Relaxed surfaces of HgCa23Sb8B8O24 (P-6m2)

Miller indices refer to the conventional cell with roughly a = 10.3 Å, c = 12.6 Å. A slab's termination, or an adsorbate's site, needn't be the most stable one. Unless it was free, the lattice is the bulk crystal's, which may come from another functional.

A (11-22) slab (24 B, 69 Ca, 3 Hg, 72 O and 24 Sb atoms), relaxed in r2SCAN:
192
Lattice="16.3107 0 0 0 17.9069 0 0 0 29.1625" pbc="T T F"
O 0.011 6.501 7.565
Ca 14.741 10.082 7.706
Ca 6.342 16.83 7.7
O 8.014 0.191 8.353
B 7.127 1.264 8.501
B 16.066 7.371 8.544
O 7.346 2.584 8.599
O 16.268 8.77 8.577
Sb 12.193 8.911 8.574
Sb 4.512 9.126 8.567
O 5.763 0.799 8.658
Ca 16.255 4.654 8.78
Ca 8.206 4.758 8.855
O 15.119 2.291 9.515
Ca 5.126 3.032 9.545
O 6.889 15.723 9.459
Ca 13.162 6.158 9.629
O 7.19 6.527 9.587
O 15.333 11.18 9.624
O 15.473 6.85 9.724
Ca 1.259 10.312 9.707
Ca 4.867 11.927 9.689
Ca 13.125 14.639 9.703
Ca 9.076 16.384 9.734
Hg 6.84 8.995 10.134
B 6.277 14.909 10.447
B 14.55 3.051 10.488
O 14.564 4.422 10.489
B 6.485 5.909 10.547
Sb 2.269 13.497 10.538
O 6.334 13.562 10.465
Sb 10.44 13.683 10.536
Sb 10.607 4.331 10.648
Sb 2.414 4.439 10.597
O 6.538 4.486 10.557
B 14.616 11.888 10.553
O 14.543 13.29 10.597
Ca 14.624 8.889 10.668
Ca 14.915 0.47 10.819
Ca 6.281 17.818 10.793
Ca 3.697 7.56 11.282
Ca 11.638 10.325 11.291
O 5.6 15.633 11.416
O 13.863 15.921 11.41
O 5.734 2.059 11.511
O 5.721 6.488 11.532
O 13.879 11.24 11.527
Ca 11.69 1.653 11.626
O 13.942 2.383 11.578
Ca 7.742 12.008 11.611
Ca 16.051 6.012 11.749
O 5.562 11.298 11.749
Ca 3.324 16.27 11.72
Ca 7.848 3.082 11.778
O 13.753 6.773 11.782
Ca 15.967 14.681 11.781
O 4.752 0.128 12.403
Sb 8.837 9.101 12.43
Sb 8.934 0.001 12.484
B 4.868 1.517 12.465
B 13.107 16.504 12.45
O 13.116 17.884 12.505
Ca 4.765 4.63 12.634
Ca 13.033 4.602 12.623
Sb 0.769 8.972 12.604
O 4.796 9.123 12.622
B 4.836 10.48 12.604
B 12.998 7.488 12.676
O 12.988 8.861 12.663
Ca 12.912 13.228 12.651
Ca 4.746 13.323 12.657
Sb 0.848 17.833 12.865
O 4.221 2.311 13.36
Ca 10.03 6.03 13.38
O 12.378 15.783 13.379
Ca 1.932 2.987 13.457
Ca 6.205 7.582 13.489
O 4.067 11.16 13.532
Ca 1.863 11.834 13.466
Ca 10.037 14.97 13.495
O 12.236 6.812 13.594
O 12.099 11.274 13.644
O 12.167 2.278 13.735
O 3.98 6.688 13.67
Ca 14.368 10.419 13.701
O 3.997 15.422 13.663
Ca 6.093 16.31 13.651
Ca 14.365 1.626 13.813
Sb 7.335 13.454 14.533
Ca 11.36 0.038 14.581
Hg 3.204 0.063 14.581
B 11.36 3.016 14.581
O 11.36 4.374 14.581
Sb 7.286 4.502 14.552
Sb 15.434 4.502 14.611
O 3.204 4.619 14.581
B 3.204 6.011 14.581
Ca 3.204 8.861 14.581
Ca 11.36 9.005 14.581
B 11.36 11.947 14.581
O 11.36 13.345 14.581
O 3.204 13.42 14.581
Sb 15.385 13.454 14.63
B 3.204 14.78 14.581
Ca 8.354 1.626 15.349
O 10.553 2.278 15.427
O 2.429 6.688 15.493
Ca 8.352 10.419 15.462
O 10.621 11.274 15.518
O 2.412 15.422 15.499
Ca 0.316 16.31 15.512
O 10.484 6.812 15.568
O 2.342 11.16 15.63
Ca 4.476 2.987 15.705
Ca 0.204 7.582 15.674
Ca 4.546 11.834 15.696
Ca 12.682 14.97 15.667
O 2.187 2.311 15.803
Ca 12.69 6.03 15.782
O 10.341 15.783 15.784
Sb 5.561 17.833 16.297
Ca 1.644 4.63 16.528
Ca 9.687 4.602 16.54
B 9.722 7.488 16.486
O 9.732 8.861 16.5
O 1.613 9.123 16.541
Ca 9.808 13.228 16.512
Ca 1.663 13.323 16.506
Sb 5.64 8.972 16.558
B 1.573 10.48 16.558
Sb 13.786 0.001 16.679
B 1.54 1.517 16.698
Sb 13.883 9.101 16.733
B 9.613 16.504 16.712
O 9.604 17.884 16.657
O 1.657 0.128 16.759
Ca 14.872 3.082 17.384
Ca 6.669 6.012 17.414
O 8.967 6.773 17.381
O 0.847 11.298 17.413
Ca 6.752 14.681 17.381
Ca 3.085 16.27 17.443
Ca 11.03 1.653 17.537
O 8.778 2.383 17.585
O 0.688 6.488 17.63
O 8.84 11.24 17.635
Ca 14.977 12.008 17.551
O 0.675 2.059 17.652
O 0.809 15.633 17.746
O 8.856 15.921 17.753
Ca 2.712 7.56 17.88
Ca 11.082 10.325 17.872
Ca 7.804 0.47 18.344
Ca 0.128 17.818 18.369
Sb 12.113 4.331 18.515
Ca 8.096 8.889 18.494
Sb 3.995 4.439 18.566
O 16.182 4.486 18.605
B 16.235 5.909 18.616
B 8.104 11.888 18.61
O 8.177 13.29 18.565
Sb 4.14 13.497 18.625
Sb 12.28 13.683 18.627
B 8.17 3.051 18.674
O 8.155 4.422 18.674
O 0.075 13.562 18.698
B 0.132 14.909 18.716
Hg 15.88 8.995 19.028
O 7.247 6.85 19.438
Ca 13.644 16.384 19.429
Ca 9.558 6.158 19.533
Ca 5.15 10.312 19.455
O 7.386 11.18 19.538
Ca 1.542 11.927 19.473
Ca 9.594 14.639 19.46
O 7.601 2.291 19.648
Ca 1.283 3.032 19.617
O 15.53 6.527 19.576
O 15.83 15.723 19.703
Ca 14.514 4.758 20.307
Ca 6.464 4.654 20.383
O 0.646 0.799 20.505
O 15.374 2.584 20.564
B 6.653 7.371 20.618
O 6.452 8.77 20.585
Sb 10.527 8.911 20.588
Sb 1.897 9.126 20.595
B 15.592 1.264 20.661
O 14.706 0.191 20.809
Ca 7.979 10.082 21.456
Ca 0.066 16.83 21.462
O 6.398 6.501 21.598

A (0001) slab (8 B, 23 Ca, 1 Hg, 24 O and 8 Sb atoms), relaxed in r2SCAN with the first 12 atoms held:
64
Lattice="10.3385 0 0 -5.1693 8.9534 0 0 0 27.4466" pbc="T T F"
Ca 2.563 1.48 12.157
Ca 7.775 1.48 12.157
Ca 0 5.969 12.225
Ca 5.169 5.993 12.157
Sb 0 0 13.471
Sb 5.169 0.007 13.66
Sb 2.59 4.473 13.66
Sb 7.748 4.473 13.66
Ca 0 3.025 15.062
Ca 5.169 2.984 15.057
Ca -2.55 7.441 15.062
Ca 2.55 7.441 15.062
Sb 0 0 7.649
Ca 0 5.969 8.739
Ca 2.401 1.386 8.849
Ca 7.937 1.386 8.849
Ca 5.169 6.181 8.849
O 3.975 2.295 10.341
O 6.363 2.295 10.341
B 5.169 2.984 10.341
O 5.169 4.363 10.341
O 0 4.458 10.412
O -1.309 6.725 10.412
O 1.309 6.725 10.412
Hg 0 0 10.504
O -1.236 2.482 10.476
O 1.236 2.482 10.476
B 0 3.088 10.459
Ca -2.579 4.48 10.545
Ca 2.579 4.48 10.545
O -3.638 6.643 10.476
O 3.638 6.643 10.476
B -2.495 7.41 10.459
B 2.495 7.41 10.459
O -2.402 8.783 10.476
O 2.402 8.783 10.476
Ca 0 8.947 10.545
Ca 0 0 16.692
O 3.75 2.165 16.733
O 6.589 2.165 16.733
O 0 4.598 16.683
O 5.169 4.623 16.733
B 0 5.969 16.684
O -1.188 6.655 16.683
O 1.188 6.655 16.683
O 2.527 0.096 16.8
Ca 5.169 0.097 16.828
O 7.812 0.096 16.8
B 2.558 1.477 16.787
B 7.781 1.477 16.787
O 1.346 2.14 16.8
O 8.992 2.14 16.8
Ca 2.668 4.428 16.828
Ca 7.67 4.428 16.828
B 5.169 6 16.787
O 3.989 6.717 16.8
O 6.35 6.717 16.8
Ca 0 3.26 18.551
Ca -2.346 7.323 18.551
Ca 2.346 7.323 18.551
Ca 5.169 2.984 18.711
Sb -2.578 4.481 19.922
Sb 2.578 4.481 19.922
Sb 0 8.946 19.922

A (10-13) slab (24 B, 69 Ca, 3 Hg, 72 O and 24 Sb atoms), relaxed in r2SCAN with the first 72 atoms held:
192
Lattice="10.3385 0 0 5.1693 29.6754 0 0 0 26.4388" pbc="T T F"
O 10.339 6.839 11.202
O 5.169 6.852 11.196
Ca 2.601 6.725 11.255
Ca 7.738 6.725 11.255
O 7.628 21.432 11.316
O 13.049 21.432 11.316
Ca 5.169 21.545 11.264
Hg 10.339 21.571 11.251
Ca 2.55 10.155 11.563
Ca 7.789 10.155 11.563
B 7.692 20.188 11.901
B 12.985 20.188 11.901
Ca 7.775 23.619 12.13
Ca 12.902 23.619 12.13
Ca 2.619 0.574 12.225
Ca 7.719 0.574 12.225
O 1.37 4.637 12.236
O 3.764 4.649 12.23
O 6.575 4.649 12.23
O 8.968 4.637 12.236
Sb 10.339 12.126 12.186
O 8.85 19.516 12.216
O 11.827 19.516 12.216
O 3.835 19.567 12.192
O 6.504 19.567 12.192
Sb 7.748 26.968 12.218
Sb 12.929 26.968 12.218
Sb 5.169 12.2 12.359
B 2.573 4.026 12.523
B 7.766 4.026 12.523
Ca 2.606 14.098 12.92
Ca 7.733 14.098 12.92
Ca 5.169 2.699 13.146
O 2.556 2.778 13.109
O 7.783 2.778 13.109
Ca 7.728 17.533 13.148
Ca 12.949 17.533 13.148
Ca 10.339 2.682 13.154
O 10.339 17.413 13.204
O 5.169 17.475 13.175
Ca 10.339 6.158 13.44
Ca 5.169 6.123 13.462
B 5.169 16.233 13.758
B 10.339 16.169 13.788
Sb 10.339 22.838 13.949
O 3.947 15.661 14.027
O 6.391 15.661 14.027
Ca 10.339 19.6 14.018
O 1.185 0.63 14.118
O 3.978 0.603 14.13
O 6.361 0.603 14.13
O 9.153 0.63 14.118
Sb 2.59 8.065 14.093
Sb 7.748 8.065 14.093
O 9.148 15.546 14.081
O 11.53 15.546 14.081
Ca 5.169 19.607 14.09
Sb 5.169 22.925 14.117
Ca 5.169 26.214 14.115
Ca 10.339 26.252 14.102
B 5.169 29.668 14.417
B 10.339 29.656 14.423
Ca 10.339 10.028 14.756
Ca 5.169 10.08 14.807
O 5.169 28.423 15.002
O 10.339 28.41 15.008
O 2.459 13.328 15.123
O 7.879 13.328 15.123
Ca 10.339 13.44 15.07
Hg 5.169 13.467 15.057
Ca 7.738 28.296 15.061
Ca 12.939 28.296 15.061
O 7.816 0.209 7.306
O 2.54 0.017 7.617
B 13.169 28.795 7.892
B 7.671 28.448 8.128
Ca 7.697 18.5 8.219
Ca 12.971 18.467 8.198
Sb 2.599 5.352 8.317
Sb 7.733 5.37 8.309
Sb 5.161 20.205 8.317
Ca 2.567 1.906 8.397
O 6.496 27.75 8.401
Ca 7.745 2.126 8.467
O 8.808 27.723 8.486
O 13.326 27.705 8.523
Ca 2.603 8.489 8.561
Ca 7.745 8.493 8.552
O 11.716 12.689 8.648
Sb 10.326 20.318 8.622
O 8.964 12.691 8.657
B 2.589 12.099 8.754
B 7.752 12.1 8.752
O 3.803 12.703 8.797
O 6.539 12.706 8.799
O 2.599 10.678 8.898
O 7.74 10.679 8.882
Ca 10.34 10.993 9.224
Ca 12.889 22.092 9.191
Ca 7.83 22.237 9.195
Ca 7.619 25.939 9.174
Ca 5.173 10.998 9.311
O 10.679 25.751 9.332
Ca 12.995 25.569 9.424
Ca 10.342 14.227 9.458
Ca 5.17 14.285 9.488
O 5.108 25.548 9.5
B 10.429 24.483 9.76
O 9.14 23.974 9.873
Ca 5.05 27.851 9.942
B 5.157 24.287 9.991
Ca 10.309 27.859 9.973
O 11.581 23.729 10.06
Sb 7.767 16.219 10.212
Sb 12.908 16.216 10.215
O 6.344 23.619 10.246
O 14.303 23.599 10.225
Sb 5.216 1.407 10.278
Sb 10.272 1.402 10.276
Ca 5.162 4.627 10.31
Ca 10.342 4.622 10.316
O 3.984 8.73 10.33
O 6.354 8.725 10.307
O 9.159 8.689 10.269
O 11.537 8.682 10.291
B 5.171 8.092 10.626
B 10.343 8.064 10.598
Ca 5.168 18.098 10.959
Ca 10.337 18.138 11.014
Ca 2.595 2.068 15.326
Ca 7.752 2.07 15.31
B 7.891 12.074 15.692
B 2.525 12.106 15.771
O 9.133 11.533 15.905
Ca 12.957 22.17 15.92
Sb 5.059 4.098 15.999
Ca 7.751 15.455 15.974
Ca 12.917 15.468 15.978
Ca 7.729 22.278 15.975
Sb 10.335 3.964 16.136
O 6.802 11.335 16.121
O 3.691 11.421 16.093
Sb 12.925 18.844 16.068
Sb 7.759 18.872 16.065
O 14.023 26.294 16.142
O 8.803 26.49 16.108
O 11.713 11.439 16.177
O 11.603 26.165 16.216
O 6.443 26.061 16.345
B 7.771 25.621 16.404
B 12.854 25.586 16.365
Ca 2.128 6.214 16.836
O 8.067 24.337 16.754
O 12.927 24.275 16.763
Ca 2.708 9.395 16.993
Ca 10.413 24.033 16.997
Ca 5.017 24.137 16.994
Ca 7.635 9.008 17.146
Ca 5.157 27.827 17.194
Ca 10.289 27.932 17.197
O 5.131 9.413 17.34
Ca 7.868 5.583 17.586
O 11.409 8.046 17.606
Ca 5.272 11.74 17.623
Ca 5.184 18.058 17.606
B 5.057 8.064 17.726
Sb 5.163 14.764 17.671
Ca 10.33 18.019 17.679
O 11.511 21.99 17.745
O 9.095 7.406 17.843
O 3.984 22.006 17.816
O 9.176 21.978 17.784
O 6.329 22.072 17.834
O 3.821 7.475 17.852
B 10.094 8.329 17.871
Ca 10.202 11.772 17.853
Sb 2.564 0.135 17.997
O 6.204 7.378 18.012
O 9.707 9.67 18.04
Sb 10.323 14.943 17.975
Sb 12.964 29.663 17.965
B 10.347 21.329 18.067
B 5.172 21.38 18.094
Ca 10.287 1.769 18.323
Hg 2.762 3.356 18.444
Ca 5.946 2.451 18.573
O 5.202 20.113 18.692
O 10.375 20.104 18.727
Ca 12.907 20.525 18.683
Ca 7.733 20.553 18.685
Ca 4.973 5.64 18.866
O 6.672 4.38 19.069

A (10-11) slab (16 B, 46 Ca, 2 Hg, 48 O and 16 Sb atoms), relaxed in r2SCAN with the first 52 atoms held:
128
Lattice="10.3385 0 0 5.1693 15.4699 0 0 0 29.635" pbc="T T F"
B 7.692 9.404 12.419
B 12.985 9.404 12.419
Ca 5.169 7.146 12.603
Ca 10.339 7.216 12.622
Sb 10.339 12.719 12.898
Sb 2.579 5.11 12.992
Sb 7.76 5.11 12.992
O 3.835 9.007 12.978
O 6.504 9.007 12.978
O 8.85 8.974 13.024
O 11.827 8.974 13.024
Sb 5.169 12.877 13.002
O 1.405 1.22 13.051
O 3.799 1.212 13.062
O 6.54 1.212 13.062
O 8.933 1.22 13.051
Ca 5.169 3.129 13.362
Ca 10.339 3.109 13.398
B 2.597 0.822 13.612
B 7.742 0.822 13.612
Ca 10.339 9.934 14.551
Ca 5.169 9.975 14.611
O 2.614 0.024 14.737
O 7.725 0.024 14.737
Ca 2.61 7.705 14.811
Ca 7.728 7.705 14.811
Ca 5.169 15.443 14.808
Ca 10.339 15.432 14.824
O 10.339 7.629 14.919
O 5.169 7.669 14.863
Ca 7.719 13.14 15.052
Ca 12.958 13.14 15.052
B 10.339 6.833 16.04
B 5.169 6.875 15.982
Ca 2.606 4.604 16.303
Ca 7.733 4.604 16.303
O 3.947 6.509 16.498
O 6.391 6.509 16.498
Sb 10.339 2.525 16.634
O 9.148 6.435 16.601
O 11.53 6.435 16.601
Sb 5.169 2.675 16.749
Sb 7.76 10.28 16.661
Sb 12.917 10.28 16.661
O 6.361 14.103 16.696
O 9.153 14.12 16.672
O 11.524 14.12 16.672
O 14.316 14.103 16.696
Ca 2.55 0.503 17.062
Ca 7.789 0.503 17.062
B 10.339 13.713 17.246
B 5.169 13.705 17.257
O 10.338 12.664 7.154
O 5.17 12.562 7.339
Ca 7.704 12.893 7.608
Ca 12.975 12.894 7.608
Ca 2.574 2.585 8.107
Ca 7.774 2.586 8.107
B 10.339 11.985 8.317
B 5.17 11.917 8.529
O 9.104 11.637 8.923
O 11.575 11.638 8.921
Ca 7.78 9.678 9.116
Ca 12.897 9.678 9.116
O 3.964 11.576 9.164
O 6.376 11.576 9.164
O 9.127 3.782 9.348
Sb 5.17 7.631 9.311
O 3.956 3.709 9.353
O 6.394 3.706 9.36
O 11.561 3.777 9.355
Sb 7.747 15.396 9.411
Sb 12.931 15.396 9.411
Sb 10.338 7.835 9.483
Ca 2.679 5.653 9.837
Ca 7.668 5.654 9.837
B 5.173 3.375 9.918
B 10.342 3.43 9.918
Ca 7.808 12.476 10.876
Ca 12.869 12.476 10.876
O 5.169 2.64 11.088
O 10.338 2.667 11.072
Hg 10.339 10.24 11.085
Ca 5.169 10.249 11.188
Ca 10.338 0.245 11.332
Ca 5.169 0.27 11.302
Ca 2.568 2.485 11.305
Ca 7.768 2.485 11.305
O 7.614 10.213 11.302
O 13.064 10.213 11.302
Ca 2.589 7.311 18.284
Ca 7.75 7.311 18.284
Hg 5.169 5.104 18.367
Ca 10.339 5.127 18.394
O 5.169 12.901 18.37
O 10.339 12.909 18.365
Ca 7.752 12.853 18.507
Ca 12.925 12.853 18.507
O 2.424 4.934 18.644
O 7.915 4.934 18.645
Ca 5.169 10.602 18.584
Ca 10.339 10.582 18.665
B 2.51 4.211 19.825
B 7.828 4.211 19.825
Ca 10.337 2.003 19.944
Ca 5.168 2.051 19.901
Sb 5.169 7.596 20.052
Sb 10.339 7.757 20.236
Sb 2.589 0.012 20.292
Sb 7.751 0.012 20.292
O 1.312 3.891 20.435
O 3.71 3.854 20.413
O 6.628 3.852 20.41
O 9.025 3.892 20.437
O 6.542 11.558 20.374
O 14.134 11.558 20.373
O 8.954 11.576 20.488
O 11.722 11.576 20.489
Ca 5.169 13.55 20.535
Ca 10.339 13.561 20.548
B 7.722 11.209 21.064
B 12.955 11.209 21.064
Ca 5.17 5.021 21.468
Ca 10.339 5.111 21.632
Ca 5.169 10.242 21.825
Ca 10.337 10.281 21.907
O 7.643 10.54 22.23
O 13.035 10.54 22.231

A (10-12) slab (16 B, 46 Ca, 2 Hg, 48 O and 16 Sb atoms), relaxed in r2SCAN with the first 52 atoms held:
128
Lattice="10.3385 0 0 0 21.9045 0 0 0 25.3332" pbc="T T F"
Ca 0 19.655 10.847
Ca 5.169 19.69 10.828
Ca 2.619 3.397 11.124
Ca 7.719 3.397 11.124
O 0 0.08 11.336
O 5.169 0.068 11.344
Sb 5.169 16.302 11.269
Sb 5.169 5.446 11.394
O 0 10.885 11.439
Ca 2.559 10.938 11.403
Ca 7.78 10.938 11.403
Sb 0 16.416 11.42
Ca 2.568 21.87 11.417
Ca 7.77 21.87 11.417
O 5.169 10.83 11.479
Sb 0 5.549 11.553
Ca 2.563 7.516 11.775
Ca 7.775 7.516 11.775
Ca 5.169 13.125 11.9
Ca 0 13.144 11.97
B 0 9.764 12.229
B 5.169 9.706 12.271
O 1.222 9.247 12.593
O 9.117 9.247 12.593
O 3.978 9.143 12.667
O 6.36 9.143 12.667
O 1.405 19.995 12.738
O 3.799 19.984 12.745
O 6.54 19.984 12.745
O 8.933 19.995 12.738
B 2.597 19.432 13.134
B 7.742 19.432 13.134
Ca 2.55 15.981 13.441
Ca 7.789 15.981 13.441
Ca 0 21.661 13.694
Ca 5.169 21.691 13.667
O 2.614 18.305 13.928
O 7.725 18.305 13.928
Sb 2.579 1.778 13.979
Sb 7.76 1.778 13.979
Ca 5.169 7.242 14.006
Hg 0 7.266 13.989
Sb 2.59 12.748 14.004
Sb 7.748 12.748 14.004
Ca 0 18.233 13.979
Ca 5.169 18.218 13.989
O 2.71 7.14 14.078
O 7.628 7.14 14.078
Ca 5.169 3.827 14.29
Ca 0 3.886 14.332
Ca 2.563 9.435 14.499
Ca 7.775 9.435 14.499
O 3.783 5.418 7.815
O 6.533 5.422 7.807
O 1.352 5.457 7.909
O 8.963 5.454 7.925
B 2.568 4.877 8.048
B 7.743 4.876 8.05
Hg 5.169 15.599 7.956
O -0.001 16.329 8.103
Ca 5.159 7.136 8.21
Ca 10.328 7.18 8.171
Ca 2.582 1.285 8.463
Ca 7.788 1.285 8.464
O 2.551 3.528 8.541
O 7.748 3.526 8.538
Ca 5.159 3.889 8.686
Ca 2.003 16.744 8.734
Ca 8.334 16.744 8.735
Ca 10.33 3.913 8.767
Sb 2.602 9.128 8.824
Sb 7.728 9.129 8.824
Ca 0 14.323 8.841
Sb 2.534 20.098 8.767
Sb 7.806 20.098 8.767
O 2.378 14.507 8.955
O 7.96 14.507 8.955
Ca 10.337 10.998 9.231
Ca 5.169 11.342 9.195
B 2.527 13.398 9.72
B 7.81 13.399 9.72
O 4.018 1.756 10.125
O 1.35 12.729 10.117
O 8.987 12.728 10.117
O 6.404 1.717 10.18
O 1.229 1.766 10.212
O 9.192 1.81 10.164
O 3.688 12.794 10.172
O 6.649 12.795 10.172
B 5.192 1.182 10.549
B 0.023 1.214 10.575
B 7.686 6.038 14.883
B 2.641 6.057 14.932
O 6.497 5.481 15.348
O 8.817 5.369 15.374
O 3.837 5.478 15.359
O 1.513 5.41 15.495
O 1.205 16.288 15.615
O 3.962 16.282 15.592
O 6.378 16.281 15.592
O 9.134 16.287 15.614
Ca -0.001 12.24 15.65
Ca 5.169 12.165 15.727
B 0 15.663 15.905
B 5.169 15.663 15.885
Ca 2.561 18.193 16.186
Ca 7.779 18.188 16.187
Sb 10.337 9.112 16.285
Ca 7.727 14.649 16.426
Ca 2.612 14.65 16.426
O 0 14.407 16.509
O 5.169 14.413 16.507
Ca 2.934 3.618 16.625
Ca 7.507 3.708 16.618
Sb 5.172 9.213 16.569
Sb 5.172 19.957 16.615
Sb 0.002 20.205 16.626
Ca 7.491 0.07 16.828
Ca 10.251 6.266 16.841
Ca 2.874 0.084 16.864
Ca 5.171 6.204 17.033
O 5.224 3.854 17.2
O 4.049 1.827 17.536
B 5.259 2.452 17.51
O 6.509 1.9 17.608
O 9.338 4.265 18.043
O 1.316 3.336 18.241
B 0.129 3.717 18.205

A (10-12) slab (16 B, 46 Ca, 2 Hg, 48 O and 16 Sb atoms), relaxed in r2SCAN with the first 52 atoms held:
128
Lattice="10.3385 0 0 0 21.9045 0 0 0 25.3332" pbc="T T F"
Ca 0 19.655 10.847
Ca 5.169 19.69 10.828
Ca 2.619 3.397 11.124
Ca 7.719 3.397 11.124
O 0 0.08 11.336
O 5.169 0.068 11.344
Sb 5.169 16.302 11.269
Sb 5.169 5.446 11.394
O 0 10.885 11.439
Ca 2.559 10.938 11.403
Ca 7.78 10.938 11.403
Sb 0 16.416 11.42
Ca 2.568 21.87 11.417
Ca 7.77 21.87 11.417
O 5.169 10.83 11.479
Sb 0 5.549 11.553
Ca 2.563 7.516 11.775
Ca 7.775 7.516 11.775
Ca 5.169 13.125 11.9
Ca 0 13.144 11.97
B 0 9.764 12.229
B 5.169 9.706 12.271
O 1.222 9.247 12.593
O 9.117 9.247 12.593
O 3.978 9.143 12.667
O 6.36 9.143 12.667
O 1.405 19.995 12.738
O 3.799 19.984 12.745
O 6.54 19.984 12.745
O 8.933 19.995 12.738
B 2.597 19.432 13.134
B 7.742 19.432 13.134
Ca 2.55 15.981 13.441
Ca 7.789 15.981 13.441
Ca 0 21.661 13.694
Ca 5.169 21.691 13.667
O 2.614 18.305 13.928
O 7.725 18.305 13.928
Sb 2.579 1.778 13.979
Sb 7.76 1.778 13.979
Ca 5.169 7.242 14.006
Hg 0 7.266 13.989
Sb 2.59 12.748 14.004
Sb 7.748 12.748 14.004
Ca 0 18.233 13.979
Ca 5.169 18.218 13.989
O 2.71 7.14 14.078
O 7.628 7.14 14.078
Ca 5.169 3.827 14.29
Ca 0 3.886 14.332
Ca 2.563 9.435 14.499
Ca 7.775 9.435 14.499
O 3.783 5.425 7.821
O 6.534 5.43 7.812
O 1.353 5.463 7.916
O 8.963 5.458 7.932
B 2.569 4.881 8.051
B 7.743 4.881 8.053
Hg 5.169 15.593 8.087
O 0 16.329 8.115
Ca 5.16 7.148 8.217
Ca 10.328 7.191 8.18
Ca 2.585 1.284 8.465
Ca 7.789 1.284 8.467
O 2.553 3.529 8.538
O 7.747 3.527 8.535
Ca 5.16 3.894 8.683
Ca 10.331 3.917 8.766
Sb 2.601 9.127 8.826
Sb 7.729 9.128 8.826
Ca 0 14.318 8.841
Ca 1.998 16.744 8.759
Ca 8.341 16.744 8.76
Sb 2.533 20.092 8.785
Sb 7.808 20.093 8.785
O 2.379 14.503 8.956
O 7.959 14.504 8.956
Ca 10.337 10.985 9.229
Ca 5.169 11.322 9.198
B 2.528 13.393 9.72
B 7.81 13.394 9.72
O 4.02 1.758 10.126
O 1.352 12.722 10.116
O 8.986 12.722 10.116
O 6.405 1.716 10.182
O 1.231 1.766 10.212
O 9.193 1.812 10.164
O 3.69 12.791 10.171
O 6.647 12.791 10.171
B 5.194 1.183 10.55
B 0.024 1.214 10.575
B 7.686 6.038 14.883
B 2.641 6.057 14.932
O 6.497 5.48 15.348
O 8.817 5.368 15.374
O 3.837 5.478 15.359
O 1.513 5.41 15.496
O 1.206 16.289 15.621
O 3.963 16.28 15.583
O 6.378 16.28 15.583
O 9.135 16.288 15.62
Ca -0.001 12.241 15.651
Ca 5.17 12.164 15.727
B 0.001 15.663 15.909
B 5.17 15.663 15.879
Ca 2.559 18.193 16.186
Ca 7.781 18.189 16.186
Sb 10.337 9.112 16.286
Ca 7.727 14.65 16.426
Ca 2.613 14.651 16.426
O 0.002 14.406 16.51
O 5.17 14.415 16.506
Ca 2.934 3.619 16.626
Ca 7.507 3.707 16.618
Sb 5.172 9.213 16.571
Sb 5.172 19.957 16.613
Sb 0.002 20.207 16.628
Ca 7.492 0.07 16.827
Ca 10.25 6.266 16.841
Ca 2.872 0.085 16.862
Ca 5.171 6.204 17.033
O 5.224 3.854 17.2
O 4.049 1.827 17.537
B 5.259 2.452 17.51
O 6.509 1.9 17.608
O 9.336 4.266 18.044
O 1.315 3.338 18.24
B 0.128 3.718 18.205
